Relaxed point defects in Ti4Co4Ge7 (I4/mmm)

Each is one defect in a periodic cell, named by the atoms that it adds and removes. Nearby atoms may have rearranged, and its site needn't be the most stable one. Unless it was free, the lattice is the bulk crystal's, which may come from another functional.

One Ti vacancy (Co16Ge28Ti15), relaxed in PBEsol:
59
Lattice="6.3565 -6.3565 2.5134 6.3565 6.3565 2.5134 -12.7131 0 5.0268" pbc="T T T"
Ge 0.04 0 1.263
Ge 3.624 0 2.44
Ti 6.363 -3.917 2.519
Ge 3.792 -3.791 2.521
Ti -1.753 -1.734 2.517
Ti 1.746 -1.747 2.528
Ge 6.365 -1.242 2.518
Ge -3.638 0 2.52
Ge 6.365 1.242 2.518
Ti -1.753 1.734 2.517
Ti 1.746 1.747 2.528
Ge 3.792 3.791 2.521
Ti 6.363 3.917 2.519
Co 1.913 -4.444 3.766
Co -4.453 -1.916 3.778
Co 4.45 -1.914 3.777
Co 8.286 -1.945 3.756
Ge -0.02 0 3.767
Co -4.453 1.916 3.778
Co 4.45 1.914 3.777
Co 8.286 1.945 3.756
Co 1.913 4.444 3.766
Ge 0.002 -5.12 5.023
Ge -6.359 -2.75 5.028
Ge 6.357 -2.74 5.028
Ge -2.572 -2.569 5.023
Ge 2.578 -2.578 5.028
Ti 0.002 -2.423 5.024
Ge -7.69 0 5.033
Ge -5.169 0 5.047
Ti -2.479 0 5.029
Ti 2.45 0 5.03
Ge 5.119 0 5.025
Ge 7.603 0 5.009
Ti 10.307 0 5.026
Ti 0.002 2.423 5.024
Ge -2.572 2.569 5.023
Ge 2.578 2.578 5.028
Ge 6.357 2.74 5.028
Ge -6.359 2.75 5.028
Ge 0.002 5.12 5.023
Co -1.885 -4.413 6.272
Co -4.439 -1.952 6.297
Co -8.245 -1.944 6.3
Co 4.449 -1.912 6.281
Ge -0.027 0 6.291
Co -8.245 1.944 6.3
Co 4.449 1.912 6.281
Co -4.439 1.952 6.297
Co -1.885 4.413 6.272
Ge -3.801 -3.96 7.539
Ti -1.775 -1.748 7.541
Ti 1.751 -1.741 7.522
Ge -3.636 0 7.535
Ti -1.775 1.748 7.541
Ti 1.751 1.741 7.522
Ge -3.801 3.96 7.539
Ge 3.626 0 7.623
Ge 0.038 0 8.793
